Relaxed surfaces of MgIn2O4 (P4122)

Miller indices refer to the conventional cell with roughly a = 6.3 Å, c = 8.8 Å. A slab's termination, or an adsorbate's site, needn't be the most stable one. Unless it was free, the lattice is the bulk crystal's, which may come from another functional.

A (210) slab (32 In, 16 Mg and 64 O atoms), relaxed in r2SCAN+rVV10:
112
Lattice="8.8616 0 0 0 13.9885 0 0 0 25.5241" pbc="T T F"
O 4.175 10.844 7.038
O 0.351 10.758 7.261
Mg 2.255 10.914 7.439
O 6.57 5.583 7.631
O 2.261 12.883 7.754
O 2.602 5.663 7.937
Mg 4.498 12.586 7.928
In 4.633 5.66 7.966
In 8.836 12.614 7.981
O 6.639 12.778 7.988
In 5.144 9.526 8.157
O 8.851 0.794 8.358
In 6.591 0.736 8.646
O 4.371 7.708 8.624
O 0.132 7.838 8.578
O 4.449 0.497 8.651
In 2.271 0.68 8.739
In 2.164 7.605 8.658
Mg 8.844 9.795 9.017
O 6.738 2.724 9.097
In 7.755 6.309 9.13
O 2.279 9.727 9.07
O 2.071 2.692 9.32
In 8.816 2.805 9.29
O 6.763 9.874 9.285
O 0.174 4.804 9.883
Mg 2.295 4.856 9.873
O 8.682 11.736 9.897
O 4.598 11.868 9.866
O 4.368 4.975 9.973
Mg 6.668 11.853 9.966
O 2.408 6.859 10.623
O 6.623 13.884 10.641
In 5.566 3.484 10.657
Mg 4.462 6.939 10.731
O 6.55 6.99 10.713
In 3.309 10.468 10.717
O 2.373 0.122 10.811
In 4.49 13.867 10.8
O 0.006 9.244 11.217
In 6.706 9.038 11.274
O 0.064 2.251 11.369
O 4.522 8.937 11.433
O 4.46 1.969 11.521
In 2.269 2.149 11.513
O 2.137 4.21 11.874
O 6.725 11.131 11.937
In 0.061 11.296 11.934
Mg 0.058 4.301 11.954
In 1.156 7.715 12.001
O 6.843 4.273 12.059
In 7.811 0.685 12.153
O 2.212 11.321 12.21
Mg 6.686 6.246 12.659
O 8.773 6.223 12.681
O 4.629 6.36 12.68
O 0.198 13.223 12.844
O 4.342 13.361 12.843
Mg 2.256 13.338 12.865
O 6.643 8.263 13.314
In 3.38 4.911 13.371
O 2.412 1.323 13.465
In 5.587 11.869 13.523
Mg 4.489 1.295 13.57
In 4.491 8.288 13.59
O 2.295 8.453 13.587
O 6.567 1.386 13.65
In 6.7 3.447 14.011
O 0.03 3.626 14.003
O 0.092 10.647 14.091
O 4.495 3.345 14.156
O 4.437 10.34 14.307
In 2.275 10.546 14.25
O 6.803 5.473 14.714
In 0.059 5.717 14.724
In 7.74 9.116 14.807
Mg 0.031 12.645 14.793
O 2.119 12.594 14.811
In 1.136 2.111 14.867
O 2.192 5.7 14.883
O 6.839 12.724 14.901
O 8.799 0.621 15.551
O 4.605 0.791 15.641
Mg 2.237 7.731 15.558
O 4.252 7.848 15.627
Mg 6.725 0.739 15.651
O 0.167 7.716 15.658
In 4.385 2.791 16.234
O 6.502 2.903 16.204
O 2.332 9.71 16.239
O 2.308 2.872 16.427
In 3.324 13.274 16.394
Mg 4.413 9.789 16.507
O 6.71 9.857 16.455
In 6.702 4.916 16.785
In 2.16 4.86 16.878
O 0.018 5.099 16.873
O 4.563 11.745 16.946
O 8.802 11.876 16.9
In 6.595 11.979 16.867
O 4.421 4.801 17.166
In 0.713 10.057 17.367
O 2.208 6.806 17.536
In 4.406 6.969 17.544
Mg 0.067 6.998 17.596
In 0.202 13.923 17.558
O 7.032 13.921 17.587
O 6.692 6.701 17.77
O 2.139 0.013 17.893
Mg 6.686 8.67 18.085
O 4.781 8.826 18.263
O 8.606 8.74 18.486

A (210) slab (32 In, 16 Mg and 64 O atoms), relaxed in r2SCAN+rVV10:
112
Lattice="8.8616 0 0 0 13.9885 0 0 0 25.6862" pbc="T T F"
O 4.602 9.421 7.053
O 4.469 1.993 7.272
Mg 2.63 2.214 7.598
O 6.272 12.396 7.69
O 2.488 4.077 7.817
In 5.578 0.459 8.046
Mg 4.535 4.011 7.969
O 6.456 4.299 8.043
In 4.462 11.265 7.955
O 2.368 11.279 8.137
In 3.766 8.108 8.241
O 8.833 6.475 8.541
O 4.489 6.239 8.623
In 6.727 6.197 8.638
O 0.027 13.55 8.617
In 2.024 13.177 8.854
O 4.116 13.294 8.929
O 2 1.361 9.191
In 1.172 4.876 9.158
O 6.691 8.257 9.203
In 7.673 12.019 9.22
In 8.802 8.408 9.346
O 6.808 1.419 9.398
O 2.105 8.5 9.421
Mg 8.835 1.357 9.453
Mg 6.668 3.437 9.855
O 8.785 3.368 9.934
O 4.536 3.507 9.973
O 8.841 10.431 9.955
Mg 2.195 10.513 10.037
O 4.36 10.528 10.014
In 3.303 2.04 10.721
In 4.405 5.509 10.718
O 6.578 5.467 10.69
O 2.241 5.627 10.825
In 5.615 9.1 10.793
O 2.277 12.434 10.839
Mg 4.377 12.498 10.823
O 6.492 12.584 10.855
In 6.617 0.652 11.403
O 8.81 0.814 11.418
O 0.013 7.867 11.439
O 4.448 0.53 11.545
O 4.368 7.575 11.482
In 2.193 7.702 11.468
O 6.7 2.752 11.912
In 8.85 2.916 12.045
O 2.038 9.767 11.989
Mg 8.843 9.881 12.11
O 2.152 2.889 12.229
In 7.707 6.307 12.207
O 6.792 9.874 12.253
In 1.073 13.269 12.265
O 4.262 5.016 12.799
O 4.562 11.923 12.792
Mg 6.636 11.859 12.802
O 0.131 4.864 12.894
Mg 2.205 4.927 12.885
O 8.693 11.771 12.887
In 5.504 3.517 13.421
O 2.361 6.912 13.433
In 3.276 10.479 13.48
O 6.582 13.897 13.457
Mg 4.412 6.905 13.576
In 4.42 13.87 13.642
O 6.469 7.019 13.698
O 2.269 0.046 13.774
O 0.017 2.268 14.142
O 4.444 8.919 14.247
In 6.624 9.084 14.218
O 8.799 9.212 14.204
O 4.379 1.984 14.268
In 2.186 2.146 14.283
O 2.061 4.203 14.832
O 6.708 4.352 14.847
Mg 8.808 4.288 14.863
In 1.184 7.686 14.893
O 6.672 11.159 14.861
In 7.734 0.757 14.965
O 2.147 11.319 14.997
In 8.835 11.278 14.968
Mg 6.625 6.273 15.649
O 8.791 6.258 15.672
O 4.41 6.355 15.731
O 0.106 13.279 15.713
Mg 2.238 13.349 15.831
O 4.354 13.419 15.752
Mg 4.404 1.44 16.234
O 2.377 1.378 16.289
O 6.535 8.286 16.265
In 4.371 8.378 16.34
O 6.43 1.437 16.495
In 3.242 4.768 16.466
O 2.26 8.53 16.483
In 5.603 11.91 16.529
O 8.547 3.492 16.757
In 6.455 3.609 16.832
In 2.296 10.589 17.048
O 4.458 3.236 17.069
O 4.402 10.311 17.145
O 0.058 10.547 17.063
In 8.197 8.678 17.445
O 6.798 5.508 17.549
In 1.147 2.338 17.641
O 2.025 12.487 17.644
In 0.031 5.521 17.732
Mg 0.104 12.775 17.717
O 6.919 12.71 17.869
O 1.842 4.39 17.996
Mg 7.061 0.583 18.088
O 0.038 0.805 18.414
O 0.172 7.365 18.633

A (001) slab (32 In, 16 Mg and 64 O atoms), relaxed in r2SCAN+rVV10:
112
Lattice="8.8471 0 0 0 8.8471 0 0 0 32.0631" pbc="T T F"
In 7.397 8.107 8.018
O 7.522 5.708 8.134
O 0.841 7.92 8.075
O 3.064 0.97 8.203
O 5.606 3.52 8.155
O 5.424 7.624 8.247
O 7.838 1.22 8.29
In 7.644 3.408 8.309
In 3.162 7.773 8.3
Mg 1.065 1.173 8.364
O 0.837 3.216 8.351
Mg 5.383 5.501 8.37
O 3.387 5.782 8.417
In 4.402 2.209 9.208
In 0.239 6.36 9.328
O 7.699 7.819 10.299
O 0.971 1.132 10.409
In 1.195 3.247 10.446
O 5.422 5.594 10.415
O 5.65 1.036 10.487
Mg 7.773 1.126 10.477
O 7.805 3.238 10.48
Mg 3.383 5.47 10.451
O 3.355 7.656 10.488
In 5.512 7.709 10.491
O 3.33 3.371 10.571
O 1.335 5.392 10.65
In 2.17 0.029 11.644
In 6.598 4.446 11.632
O 7.705 0.99 12.541
O 1.252 3.384 12.65
O 3.308 5.429 12.587
O 5.69 7.831 12.639
In 5.575 1.175 12.673
Mg 3.384 3.366 12.68
Mg 7.796 7.791 12.696
O 3.407 1.248 12.774
In 1.187 5.561 12.773
O 7.839 5.689 12.752
O 0.99 7.697 12.843
O 5.438 3.287 12.858
In 8.841 2.189 13.788
In 4.435 6.631 13.807
O 3.405 3.291 14.794
O 7.827 7.716 14.787
In 3.266 1.169 14.933
O 5.448 1.241 14.855
Mg 5.467 3.371 14.924
In 7.681 5.592 14.93
O 1.016 5.666 14.913
Mg 1.04 7.805 14.927
O 1.13 1.02 15.05
O 7.613 3.403 14.959
O 3.181 7.829 14.961
O 5.56 5.44 15.052
In 6.651 0.015 16.017
In 2.227 4.408 16.046
O 5.554 3.404 17.014
O 1.136 7.831 17.011
O 3.189 1.021 17.104
Mg 1.044 1.052 17.139
In 7.689 3.254 17.13
O 7.605 5.442 17.102
Mg 5.464 5.465 17.136
In 3.257 7.679 17.133
O 1.024 3.182 17.208
O 5.439 7.605 17.151
O 7.828 1.132 17.269
O 3.403 5.555 17.276
In 4.418 2.235 18.275
In 0.012 6.64 18.256
O 1.014 1.136 19.205
O 5.413 5.573 19.221
O 7.83 3.176 19.289
O 3.415 7.581 19.311
In 5.61 7.71 19.29
O 5.676 1.04 19.413
Mg 7.807 1.057 19.383
In 1.151 3.249 19.391
O 1.267 5.44 19.424
Mg 3.373 5.48 19.367
O 3.282 3.433 19.522
O 7.732 7.841 19.476
In 6.594 4.395 20.419
In 2.175 8.825 20.431
O 5.758 7.879 21.413
O 7.754 1.052 21.492
O 3.381 1.185 21.583
In 5.618 1.176 21.617
Mg 3.349 3.298 21.586
O 1.227 3.388 21.577
In 1.089 5.561 21.572
O 7.778 5.614 21.575
O 0.999 7.676 21.649
Mg 7.807 7.801 21.612
O 5.394 3.291 21.654
O 3.276 5.452 21.764
In 4.663 6.911 22.735
In 8.825 2.215 22.855
O 7.811 7.488 23.646
O 5.26 1.207 23.712
Mg 5.488 3.251 23.699
Mg 0.959 7.769 23.693
In 3.22 1.016 23.754
O 3.414 3.203 23.773
In 7.585 5.497 23.763
O 1 5.647 23.816
O 1.183 0.903 23.908
O 7.488 3.454 23.86
O 3.098 7.563 23.929
In 2.974 5.163 24.046
O 5.264 5.351 23.988

A (110) slab (24 In, 12 Mg and 48 O atoms), relaxed in r2SCAN+rVV10:
84
Lattice="8.8471 0 0 0 8.8616 0 0 0 27.6106" pbc="T T F"
O 8.147 0.207 7.995
In 1.46 0.414 8.015
O 5.664 2.018 8.173
O 3.252 4.657 8.192
O 1.33 6.803 8.15
O 3.398 8.769 8.245
Mg 5.435 0.061 8.309
O 1.053 2.399 8.299
Mg 3.44 6.649 8.319
O 5.419 6.977 8.332
In 7.698 2.34 8.366
O 7.99 4.408 8.435
In 1.198 4.59 8.37
In 4.427 3.319 9.216
In 8.606 7.506 9.316
O 1.151 0.115 10.306
In 5.568 6.578 10.349
O 3.398 6.721 10.415
O 5.498 8.838 10.385
O 3.21 2.163 10.531
Mg 1.084 2.283 10.535
O 7.883 2.339 10.491
O 1.052 4.335 10.503
O 5.646 4.413 10.545
Mg 7.809 4.398 10.539
In 3.334 8.86 10.48
O 7.667 6.44 10.676
In 6.678 1.132 11.62
In 2.212 5.556 11.645
O 3.162 0.05 12.625
O 1.147 2.065 12.581
O 7.708 4.537 12.631
O 5.64 6.585 12.588
Mg 1.038 8.857 12.612
In 3.272 2.232 12.736
In 5.577 4.427 12.733
Mg 7.775 6.637 12.683
O 1.007 6.799 12.74
O 7.848 8.728 12.73
O 5.445 2.262 12.844
O 3.405 4.384 12.862
In 0.007 3.296 13.795
In 4.417 7.727 13.816
O 1.019 8.815 14.748
O 7.826 6.693 14.767
Mg 5.496 2.206 14.928
O 3.417 2.368 14.871
O 5.423 4.297 14.88
In 1.152 6.663 14.874
In 7.694 8.858 14.878
O 5.563 0.106 14.979
O 7.63 2.154 15.023
Mg 3.385 4.426 14.999
O 1.261 4.481 14.985
O 3.276 6.496 15.03
In 2.212 1.126 15.966
In 6.593 5.563 15.99
O 5.604 2.009 16.934
In 1.089 4.43 17.131
O 1.214 6.593 17.08
Mg 3.339 6.713 17.076
O 5.387 6.769 17.12
O 3.371 8.765 17.108
Mg 5.461 8.829 17.072
O 7.625 8.843 17.066
O 1.026 2.29 17.196
O 7.773 4.408 17.226
In 7.702 2.147 17.261
O 3.273 4.546 17.305
In 4.665 3.075 18.295
In 8.843 7.749 18.394
In 3.225 0.159 19.241
In 5.572 6.77 19.245
O 5.28 8.839 19.175
Mg 0.984 2.219 19.291
O 7.851 2.546 19.279
Mg 7.836 4.492 19.302
O 3.371 6.83 19.311
O 1.172 0.226 19.419
O 1.025 4.338 19.366
O 7.607 6.448 19.437
O 3.094 2.373 19.461
O 5.124 4.637 19.616
In 2.964 4.845 19.596

A (211) slab (32 In, 16 Mg and 64 O atoms), relaxed in r2SCAN+rVV10 with the first 43 atoms held:
112
Lattice="10.8472 0 0 -3.6315 11.9838 0 0 0 24.8721" pbc="T T F"
O 1.032 10.899 10.527
O 2.728 4.932 10.599
In 1.818 1.359 10.756
In -0.008 7.348 10.78
Mg 5.43 0.77 11.031
In 4.475 3.752 11.136
In -0.855 3.865 11.067
Mg -2.765 9.743 11.137
Mg 2.753 9.858 11.067
In 3.614 6.847 11.171
In 9.041 0.256 11.431
In 7.236 6.271 11.439
O 6.272 2.633 11.636
O 4.432 8.765 11.638
O 3.45 11.691 11.725
O -1.044 8.789 11.818
O -1.869 11.555 11.818
O 0.892 2.85 11.873
O 0.062 5.615 11.883
O 5.295 5.647 11.854
In -0.006 10.575 12.366
Mg 1.81 4.668 12.506
O 4.587 0.46 12.966
O 1.857 9.641 12.989
O 9.172 3.642 13.081
O 3.558 3.683 13.065
O 2.795 6.39 13.091
O 7.385 9.496 13.069
O 8.271 6.54 13.195
O 9.968 0.573 13.267
In 7.231 2.989 13.448
In 5.426 8.984 13.424
Mg -0.854 5.499 13.734
Mg -1.81 8.395 13.699
In 2.753 11.49 13.735
In 0.006 2.488 13.839
Mg 4.474 5.384 13.805
In -2.765 11.377 13.804
In 3.628 1.912 14.107
In 1.801 7.881 14.099
O 0.824 4.406 14.306
O -0.967 10.258 14.304
O -0.158 7.332 14.393
Mg 2.04 1.476 7.512
O 1.876 9.984 7.605
O 3.593 0.466 7.687
O 2.833 3.141 7.745
O 3.012 6.234 7.651
O 9.022 0.303 7.881
O 7.228 6.191 7.876
O 8.379 3.338 7.951
O 6.472 9.243 7.99
In 5.231 5.798 8.175
In 3.47 11.538 8.202
In 2.859 8.246 8.39
Mg 4.42 2.12 8.492
Mg 9.774 2.119 8.497
Mg 8.933 5.149 8.479
In 8.075 8.041 8.513
In 7.05 11.129 8.497
In 0.147 10.668 8.633
In 1.915 4.707 8.654
O 0.725 1.088 8.864
O -0.045 4.095 9.021
O -1.029 6.96 8.98
O -1.838 10.049 8.983
O 6.137 1.157 9.093
O 5.3 3.918 9.106
O 4.629 7.325 9.376
O 3.84 9.92 9.359
In 7.209 2.971 9.587
Mg 5.524 9.019 9.898
O 1.918 7.985 10.329
O 3.758 1.861 10.436
O 9.089 2.028 10.413
O 8.182 4.782 10.396
O 7.239 8.066 10.49
O 6.476 10.772 10.506
O 5.336 7.164 14.415
O 6.156 4.379 14.474
O 4.503 10.504 14.49
O 1.704 1.307 14.596
O 7.265 1.268 14.564
In 7.202 6.189 15.013
Mg 9.023 0.253 15.235
O 8.176 7.965 15.519
O 9.092 5.277 15.702
O 9.979 2.019 15.793
O 7.231 11.318 15.817
O 2.87 8.246 15.931
O 1.792 11.233 15.881
O 4.683 2.209 15.966
O 3.679 5.085 15.965
In 1.604 4.851 16.179
In -0.188 10.687 16.216
Mg 6.457 1.12 16.406
Mg 5.538 4.102 16.351
In 4.576 7.066 16.43
In -0.844 7.257 16.442
Mg 0.781 1.087 16.456
In 8.736 3.461 16.519
In 3.737 10.089 16.478
In 7.445 9.457 16.71
O 6.2 5.886 16.881
O 4.314 11.957 16.945
O 6.946 2.917 17.147
O 5.463 8.929 17.086
O 1.471 2.976 17.211
O 2.477 0.242 17.271
O 0.643 6.22 17.299
O -1.256 9.24 17.275
In 3.236 2.093 17.35

A (110) slab (24 In, 12 Mg and 48 O atoms), relaxed in r2SCAN+rVV10:
84
Lattice="8.8471 0 0 0 8.8616 0 0 0 27.5838" pbc="T T F"
O 3.345 6.833 8.128
O 5.502 8.675 8.128
O 1.294 0.299 8.234
O 7.929 2.318 8.242
O 0.918 4.328 8.242
O 7.553 6.347 8.234
In 3.419 0.088 8.305
In 5.428 6.558 8.305
In 0 7.754 8.304
O 3.136 2.119 8.414
Mg 1.074 2.36 8.412
Mg 7.773 4.286 8.412
O 5.711 4.527 8.414
In 6.605 1.21 9.229
In 2.242 5.437 9.229
O 0.959 6.834 10.3
O 7.888 8.673 10.3
O 3.192 0.05 10.482
O 1.15 2.09 10.486
In 3.292 2.26 10.502
In 5.555 4.387 10.502
O 7.697 4.556 10.486
O 5.655 6.596 10.482
Mg 1.167 0.105 10.562
O 5.47 2.22 10.649
O 3.378 4.426 10.649
Mg 7.68 6.541 10.562
In 0 3.323 11.614
In 4.424 7.754 11.647
In 7.687 0.022 12.578
In 1.16 6.625 12.578
O 7.838 6.719 12.573
O 1.009 8.789 12.573
Mg 5.487 2.215 12.743
O 3.416 2.351 12.665
O 5.431 4.295 12.665
Mg 3.36 4.431 12.743
O 5.593 0.13 12.783
O 7.62 2.146 12.798
O 1.227 4.5 12.798
O 3.254 6.516 12.783
In 2.246 1.108 13.792
In 6.601 5.538 13.792
Mg 5.487 0 14.841
O 7.62 0.069 14.786
O 5.593 2.086 14.801
O 3.254 4.561 14.801
O 1.227 6.577 14.786
Mg 3.36 6.646 14.841
O 5.431 6.782 14.918
O 3.416 8.726 14.918
In 7.687 2.194 15.006
O 1.009 2.288 15.011
O 7.838 4.358 15.011
In 1.16 4.452 15.006
In 4.424 3.323 15.937
In 0 7.754 15.97
O 3.378 6.651 16.935
O 5.47 8.857 16.935
Mg 1.167 2.111 17.022
Mg 7.68 4.536 17.022
O 1.15 0.126 17.098
O 3.192 2.165 17.102
O 5.655 4.481 17.102
O 7.697 6.521 17.098
In 5.555 6.69 17.082
In 3.292 8.817 17.082
O 7.888 2.404 17.284
O 0.959 4.242 17.284
In 6.605 1.006 18.355
In 2.242 5.64 18.355
O 3.136 0.096 19.17
O 5.711 6.55 19.17
Mg 7.773 6.791 19.172
Mg 1.074 8.717 19.172
O 1.294 1.916 19.35
In 3.419 2.127 19.278
In 0 3.323 19.28
In 5.428 4.519 19.278
O 7.553 4.73 19.35
O 0.918 6.749 19.341
O 7.929 8.759 19.341
O 5.502 2.402 19.455
O 3.345 4.244 19.455

A (001) slab (48 In, 24 Mg and 96 O atoms), relaxed in r2SCAN+rVV10 with the first 62 atoms held:
168
Lattice="8.8471 0 0 0 8.8471 0 0 0 40.9247" pbc="T T F"
O 1.133 1.015 15.058
O 5.556 5.439 15.058
In 6.649 0 16.032
In 2.225 4.424 16.032
O 5.556 3.409 17.005
O 1.133 7.832 17.005
Mg 1.048 1.048 17.139
O 3.18 1.021 17.093
In 7.684 3.26 17.139
O 7.603 5.444 17.093
Mg 5.471 5.471 17.139
In 3.26 7.684 17.139
O 1.021 3.18 17.186
O 5.444 7.603 17.186
O 7.832 1.133 17.274
O 3.409 5.556 17.274
In 4.424 2.225 18.247
In 0 6.649 18.247
O 1.015 1.133 19.22
O 5.439 5.556 19.22
O 7.826 3.18 19.308
O 3.403 7.603 19.308
O 5.667 1.021 19.401
Mg 7.799 1.048 19.355
In 1.163 3.26 19.355
O 1.244 5.444 19.401
Mg 3.376 5.471 19.355
In 5.587 7.684 19.355
O 3.291 3.409 19.489
O 7.714 7.832 19.489
In 2.198 0 20.462
In 6.622 4.424 20.462
O 7.714 1.015 21.436
O 3.291 5.439 21.436
O 1.244 3.403 21.524
O 5.667 7.826 21.524
O 3.403 1.244 21.616
In 5.587 1.163 21.57
Mg 3.376 3.376 21.57
In 1.163 5.587 21.57
O 7.826 5.667 21.616
Mg 7.799 7.799 21.57
O 5.439 3.291 21.704
O 1.015 7.714 21.704
In 0 2.198 22.678
In 4.424 6.622 22.678
O 5.444 1.244 23.739
O 3.409 3.291 23.651
O 1.021 5.667 23.739
O 7.832 7.714 23.651
In 3.26 1.163 23.785
Mg 5.471 3.376 23.785
O 7.603 3.403 23.832
In 7.684 5.587 23.785
Mg 1.048 7.799 23.785
O 3.18 7.826 23.832
O 1.133 1.015 23.92
O 5.556 5.439 23.92
In 6.649 0 24.893
In 2.225 4.424 24.893
O 5.556 3.409 25.866
O 1.133 7.832 25.866
In 7.396 8.109 8.017
O 7.521 5.706 8.136
O 0.839 7.918 8.077
O 3.065 0.967 8.206
O 5.607 3.519 8.157
O 5.424 7.624 8.249
O 7.837 1.22 8.29
In 7.645 3.407 8.309
In 3.161 7.771 8.301
Mg 1.065 1.171 8.365
O 0.838 3.213 8.352
Mg 5.385 5.501 8.371
O 3.391 5.781 8.417
In 4.403 2.207 9.209
In 0.233 6.362 9.335
O 7.698 7.819 10.302
O 0.97 1.13 10.409
In 1.195 3.245 10.447
O 5.423 5.593 10.416
O 5.651 1.035 10.49
Mg 7.772 1.126 10.479
O 7.805 3.237 10.479
Mg 3.384 5.468 10.45
O 3.354 7.654 10.488
In 5.511 7.709 10.493
O 3.331 3.37 10.572
O 1.335 5.39 10.648
In 2.17 0.028 11.644
In 6.597 4.442 11.632
O 7.707 0.99 12.543
O 3.307 5.428 12.587
O 5.69 7.829 12.64
In 5.578 1.172 12.679
O 1.251 3.382 12.652
Mg 3.384 3.365 12.68
O 7.838 5.689 12.749
Mg 7.795 7.791 12.698
O 3.408 1.246 12.773
In 1.186 5.561 12.769
O 0.989 7.697 12.842
O 5.438 3.285 12.86
In 8.844 2.185 13.796
In 4.435 6.628 13.808
O 3.405 3.291 14.794
O 7.824 7.714 14.789
In 3.265 1.167 14.929
O 5.45 1.234 14.863
Mg 5.468 3.37 14.925
In 7.677 5.588 14.925
O 1.011 5.672 14.905
Mg 1.04 7.805 14.927
O 7.613 3.401 14.962
O 3.183 7.825 14.964
O 3.19 1.023 25.963
Mg 1.045 1.054 26
In 7.689 3.257 25.995
O 7.607 5.446 25.961
Mg 5.463 5.466 25.998
O 5.435 7.599 26.02
In 3.253 7.683 26
O 7.828 1.133 26.131
O 1.027 3.19 26.061
O 3.4 5.557 26.136
In 4.42 2.239 27.128
In 0.012 6.642 27.117
O 1.015 1.139 28.064
O 5.412 5.573 28.083
Mg 7.807 1.059 28.244
O 7.832 3.178 28.151
In 1.154 3.252 28.246
Mg 3.372 5.48 28.227
O 3.414 7.582 28.176
In 5.609 7.71 28.156
O 5.675 1.041 28.273
O 1.267 5.441 28.285
O 7.731 7.843 28.337
O 3.284 3.433 28.381
In 6.594 4.396 29.281
In 2.174 8.828 29.293
O 5.759 7.881 30.277
O 7.754 1.054 30.353
O 3.382 1.187 30.445
Mg 3.349 3.298 30.446
O 1.227 3.389 30.434
In 1.088 5.562 30.432
O 7.778 5.617 30.436
In 5.619 1.179 30.478
O 5.394 3.293 30.515
O 0.999 7.677 30.509
Mg 7.808 7.803 30.474
O 3.274 5.452 30.623
In 4.657 6.908 31.59
In 8.827 2.217 31.715
O 7.814 7.49 32.508
In 3.222 1.016 32.616
O 5.262 1.211 32.573
O 3.414 3.204 32.634
Mg 5.488 3.253 32.559
In 7.584 5.5 32.623
Mg 0.962 7.77 32.553
O 7.488 3.457 32.718
O 1.001 5.647 32.676
O 1.184 0.905 32.767
O 5.263 5.352 32.847
O 3.097 7.565 32.789
In 2.973 5.162 32.908

A (110) slab (40 In, 20 Mg and 80 O atoms), relaxed in r2SCAN+rVV10 with the first 54 atoms held:
140
Lattice="8.8471 0 0 0 8.8616 0 0 0 36.4577" pbc="T T F"
O 7.826 6.693 14.773
O 1.021 8.815 14.773
In 7.684 0 14.854
O 3.409 2.35 14.884
O 5.439 4.296 14.884
In 1.163 6.646 14.854
O 5.556 0.134 15.002
Mg 5.471 2.215 14.969
O 7.603 2.169 14.996
Mg 3.376 4.431 14.969
O 1.244 4.477 14.996
O 3.291 6.512 15.002
In 2.225 1.108 16.017
In 6.622 5.538 16.017
O 7.603 0.046 17.038
O 5.556 2.081 17.032
O 3.291 4.565 17.032
O 1.244 6.6 17.038
Mg 5.471 0 17.065
Mg 3.376 6.646 17.065
O 5.439 6.78 17.15
O 3.409 8.727 17.15
In 7.684 2.215 17.18
In 1.163 4.431 17.18
O 1.021 2.262 17.261
O 7.826 4.384 17.261
In 4.424 3.323 18.215
In 0 7.754 18.242
O 3.403 6.693 19.197
O 5.444 8.815 19.197
In 3.26 0 19.277
O 7.832 2.35 19.308
O 1.015 4.296 19.308
In 5.587 6.646 19.277
O 1.133 0.134 19.426
Mg 1.048 2.215 19.393
O 3.18 2.169 19.42
Mg 7.799 4.431 19.393
O 5.667 4.477 19.42
O 7.714 6.512 19.426
In 6.649 1.108 20.441
In 2.198 5.538 20.441
Mg 1.048 0 21.488
O 3.18 0.046 21.461
O 1.133 2.081 21.456
O 7.714 4.565 21.456
O 5.667 6.6 21.461
Mg 7.799 6.646 21.488
In 3.26 2.215 21.604
In 5.587 4.431 21.604
O 1.015 6.78 21.573
O 7.832 8.727 21.573
O 5.444 2.262 21.685
O 3.403 4.384 21.685
O 8.15 0.208 7.993
In 1.462 0.417 8.013
O 5.665 2.018 8.177
O 3.253 4.657 8.195
O 1.333 6.803 8.152
O 3.4 8.771 8.245
Mg 5.436 0.062 8.311
O 1.054 2.4 8.301
Mg 3.441 6.65 8.321
O 5.419 6.978 8.333
In 7.7 2.339 8.367
O 7.991 4.408 8.434
In 1.199 4.59 8.37
In 4.428 3.319 9.221
In 8.61 7.51 9.319
O 1.152 0.117 10.304
In 5.57 6.578 10.351
O 3.4 6.722 10.415
O 5.499 8.84 10.387
In 3.335 0.001 10.479
O 3.211 2.164 10.535
Mg 1.087 2.283 10.537
O 7.885 2.34 10.492
O 1.053 4.335 10.504
Mg 7.809 4.4 10.537
O 5.645 4.413 10.55
O 7.668 6.441 10.674
In 6.672 1.143 11.621
In 2.217 5.556 11.641
O 3.163 0.05 12.622
O 1.146 2.063 12.582
O 7.71 4.541 12.625
O 5.646 6.589 12.588
Mg 1.043 8.859 12.618
In 3.272 2.224 12.747
In 5.583 4.426 12.742
Mg 7.774 6.634 12.68
O 1.004 6.802 12.73
O 7.848 8.729 12.724
O 5.44 2.26 12.857
O 3.405 4.378 12.861
In 0.013 3.306 13.789
In 4.432 7.745 13.813
In 8.838 3.314 22.644
In 4.41 7.737 22.669
O 7.831 6.691 23.601
O 1.019 8.808 23.597
O 3.419 2.371 23.728
O 5.423 4.298 23.734
In 1.152 6.655 23.711
In 7.688 8.857 23.716
O 5.561 0.11 23.833
Mg 5.497 2.203 23.778
Mg 3.38 4.428 23.839
O 1.261 4.481 23.836
O 7.625 2.158 23.869
O 3.278 6.493 23.876
In 2.206 1.125 24.816
In 6.599 5.574 24.837
O 5.603 2.01 25.784
O 1.213 6.595 25.922
Mg 3.337 6.714 25.921
Mg 5.461 8.831 25.921
O 7.625 8.843 25.907
O 1.023 2.291 26.043
In 1.089 4.432 25.979
O 5.386 6.771 25.966
O 3.371 8.765 25.953
In 7.701 2.147 26.107
O 7.772 4.41 26.071
O 3.271 4.548 26.153
In 4.66 3.08 27.139
In 8.843 7.75 27.237
O 5.28 8.839 28.023
In 3.225 0.16 28.087
Mg 0.983 2.219 28.137
O 7.851 2.547 28.125
Mg 7.834 4.493 28.147
In 5.571 6.77 28.091
O 1.024 4.34 28.212
O 3.37 6.83 28.157
O 1.171 0.226 28.263
O 3.091 2.373 28.305
O 7.606 6.449 28.28
In 2.961 4.847 28.445
O 5.121 4.639 28.465
